Relaxed structures: Pca21 HfO2(100) on Pnma LaBO3(101)

2 cells of HfO2(100) on 1 of LaBO3(101), with [001] along [010]; the film is strained by +1.4% and +0.5% in the plane and −0.4% along its normal. The learned potential PET-MAD placed the film on the substrate, for up to three pairs of terminations. DFT then relaxed up to 6 Å on each side of the interface, with the rest of the substrate held and the rest of the film rigid, and the same atoms of each slab alone.

The interface (16 B, 28 Hf, 16 La and 104 O atoms), relaxed in r2SCAN+rVV10:
164
Lattice="5.1083 0 0 0 10.0764 0 0 0 50.4" pbc="T T F"
O 2.606 9.908 6.721
O 5.049 9.9 6.715
B 3.83 0.333 7.059
La 1.274 1.937 7.185
O 0.097 4.09 7.521
O 2.449 4.072 7.548
O 3.836 1.513 7.813
B 1.275 4.732 7.78
La 1.276 8.255 7.834
O 3.832 7.54 8.388
O 1.282 5.943 8.453
La 3.829 5.213 9.211
B 3.832 8.566 9.288
O 1.279 1.774 9.472
O 2.65 9.143 9.697
O 5.015 9.141 9.696
B 1.279 2.987 10.145
La 3.833 1.369 10.235
O 0.093 3.537 10.538
O 2.465 3.531 10.551
O 2.644 6.494 11.366
O 5.018 6.494 11.366
La 1.278 8.622 11.723
B 3.831 7.037 11.795
O 0.091 0.855 12.209
O 2.463 0.855 12.209
La 1.277 4.754 12.509
O 3.831 8.205 12.513
B 1.277 1.437 12.592
O 3.831 4.145 13.203
O 1.277 2.506 13.45
La 3.831 1.897 14.144
B 3.831 5.214 14.061
O 1.277 8.523 14.139
O 2.645 5.797 14.443
O 5.018 5.797 14.443
La 3.831 8.074 14.946
B 1.277 9.69 14.858
O 0.091 0.17 15.278
O 2.463 0.17 15.278
O 2.645 3.136 16.119
O 5.018 3.136 16.119
B 3.831 3.692 16.54
La 1.277 5.308 16.452
O 0.091 7.585 16.955
O 2.463 7.585 16.955
La 1.277 1.408 17.254
O 3.831 4.859 17.259
B 1.277 8.168 17.337
O 3.831 0.799 17.948
O 1.277 9.237 18.195
B 3.831 1.868 18.806
O 1.277 5.177 18.884
La 3.831 8.628 18.889
O 2.645 2.451 19.188
O 5.018 2.451 19.188
B 1.281 6.337 19.598
La 3.862 4.727 19.705
O 0.095 6.903 19.988
O 2.469 6.867 20.045
O 2.604 9.913 20.706
O 4.978 9.878 20.885
B 3.768 0.372 21.183
La 1.252 2.021 21.255
O 0.261 4.341 21.714
O 3.743 1.566 21.873
O 2.633 4.232 21.862
La 1.294 8.115 21.959
B 1.452 4.828 22.217
O 3.985 7.37 22.666
O 1.43 5.855 23.132
B 3.92 8.562 23.355
O 2.731 9.23 23.416
La 4.093 5.331 23.697
O 0.952 2.245 23.834
O 5.052 9.15 23.834
La 3.794 1.08 24.226
B 1.008 2.668 25.187
O 0.395 4.028 25.487
O 2.364 2.429 25.8
O 2.951 4.97 25.821
O 5.071 6.857 25.948
O 0.127 1.803 26.116
O 3.025 9.74 26.073
Hf 1.344 5.666 26.816
Hf 3.924 3.493 26.877
Hf 4.064 8.256 27.025
Hf 1.763 0.8 27.202
O 2.382 7.228 27.567
O 0.435 9.418 27.815
O 0.226 4.473 28.142
O 3.139 2.036 28.169
O 2.792 4.573 28.371
O 2.919 9.54 28.569
O 4.965 7.119 28.73
O 0.552 1.746 28.794
Hf 1.57 8.235 29.381
Hf 1.708 3.222 29.5
Hf 4.144 0.675 29.721
Hf 4.157 5.573 29.727
O 2.373 6.585 30.253
O 2.53 1.658 30.504
O 0.334 9.29 30.67
O 0.358 4.205 30.759
O 2.932 4.264 31.013
O 2.889 9.264 31.048
O 4.934 1.564 31.489
O 4.934 6.602 31.489
Hf 1.631 0.549 32.026
Hf 1.631 5.587 32.026
Hf 4.186 3.239 32.366
Hf 4.186 8.277 32.366
O 2.364 2.244 32.897
O 2.364 7.282 32.897
O 0.349 4.613 33.407
O 0.349 9.652 33.407
O 2.904 4.613 33.588
O 2.904 9.651 33.588
O 4.918 2.245 34.097
O 4.918 7.284 34.097
Hf 1.633 3.24 34.628
Hf 1.633 8.278 34.628
Hf 4.185 0.55 34.966
Hf 4.185 5.588 34.966
O 2.381 1.564 35.504
O 2.381 6.602 35.504
O 0.359 4.23 36.009
O 0.359 9.268 36.009
O 2.914 4.23 36.187
O 2.914 9.268 36.187
O 4.934 1.564 36.691
O 4.934 6.602 36.691
Hf 1.631 0.549 37.228
Hf 1.631 5.587 37.228
Hf 4.186 3.239 37.568
Hf 4.186 8.277 37.568
O 2.364 2.244 38.099
O 2.364 7.282 38.099
O 0.342 4.599 38.555
O 0.342 9.638 38.555
O 2.906 4.592 38.891
O 2.906 9.63 38.891
O 4.972 2.213 39.285
O 4.972 7.252 39.285
Hf 1.6 3.221 39.862
Hf 1.6 8.259 39.862
Hf 4.187 0.581 40.186
Hf 4.187 5.62 40.186
O 2.52 1.686 40.786
O 2.52 6.724 40.786
O 0.391 4.33 41.103
O 0.391 9.368 41.103
O 2.959 4.353 41.671
O 2.959 9.391 41.671
O 0.04 1.705 41.897
O 0.04 6.744 41.897
Hf 1.596 0.615 42.582
Hf 1.596 5.654 42.582
Hf 4.215 3.21 42.763
Hf 4.215 8.248 42.763
O 2.802 1.939 43.501
O 2.802 6.978 43.501
O 0.407 4.405 43.681
O 0.407 9.443 43.681

The strained slab of Pca21 HfO2(100) alone (28 Hf and 56 O atoms), relaxed in r2SCAN+rVV10:
84
Lattice="5.1083 0 0 0 10.0764 0 0 0 32" pbc="T T F"
O 2.97 4.44 7.125
O 2.969 9.478 7.125
O 0.248 1.865 7.323
O 0.248 6.904 7.324
Hf 1.678 0.588 8.049
Hf 1.678 5.626 8.049
Hf 4.157 3.187 8.224
Hf 4.157 8.226 8.224
O 2.591 2.108 8.911
O 2.591 7.146 8.911
O 0.397 4.501 9.136
O 0.397 9.54 9.137
O 2.927 4.532 9.695
O 2.926 9.57 9.695
O 5.053 2.143 10.029
O 5.053 7.181 10.029
Hf 1.635 3.225 10.616
Hf 1.635 8.263 10.616
Hf 4.155 0.588 10.935
Hf 4.155 5.626 10.935
O 2.409 1.587 11.515
O 2.409 6.625 11.515
O 0.351 4.261 11.91
O 0.351 9.299 11.91
O 2.892 4.239 12.239
O 2.892 9.278 12.239
O 4.923 1.575 12.691
O 4.923 6.613 12.691
Hf 1.619 0.56 13.228
Hf 1.619 5.598 13.228
Hf 4.175 3.25 13.568
Hf 4.175 8.288 13.568
O 2.353 2.255 14.1
O 2.353 7.293 14.1
O 0.338 4.624 14.609
O 0.338 9.663 14.609
O 2.892 4.624 14.79
O 2.892 9.662 14.79
O 4.907 2.256 15.299
O 4.907 7.295 15.299
Hf 1.621 3.251 15.83
Hf 1.621 8.289 15.83
Hf 4.174 0.561 16.169
Hf 4.174 5.599 16.169
O 2.369 1.575 16.706
O 2.369 6.613 16.706
O 0.348 4.241 17.212
O 0.348 9.279 17.212
O 2.903 4.241 17.389
O 2.903 9.279 17.389
O 4.923 1.575 17.894
O 4.923 6.613 17.894
Hf 1.619 0.56 18.431
Hf 1.619 5.598 18.431
Hf 4.175 3.25 18.77
Hf 4.175 8.288 18.77
O 2.353 2.255 19.302
O 2.353 7.293 19.302
O 0.331 4.611 19.758
O 0.331 9.649 19.758
O 2.895 4.603 20.093
O 2.895 9.641 20.093
O 4.96 2.224 20.487
O 4.96 7.263 20.487
Hf 1.589 3.232 21.064
Hf 1.589 8.27 21.064
Hf 4.176 0.592 21.388
Hf 4.176 5.631 21.388
O 2.509 1.697 21.988
O 2.509 6.735 21.988
O 0.379 4.341 22.306
O 0.379 9.379 22.306
O 2.948 4.364 22.874
O 2.948 9.402 22.874
O 0.029 1.716 23.1
O 0.029 6.755 23.1
Hf 1.585 0.626 23.784
Hf 1.585 5.665 23.784
Hf 4.204 3.221 23.966
Hf 4.204 8.259 23.966
O 2.791 1.95 24.703
O 2.791 6.989 24.703
O 0.396 4.416 24.883
O 0.396 9.454 24.883
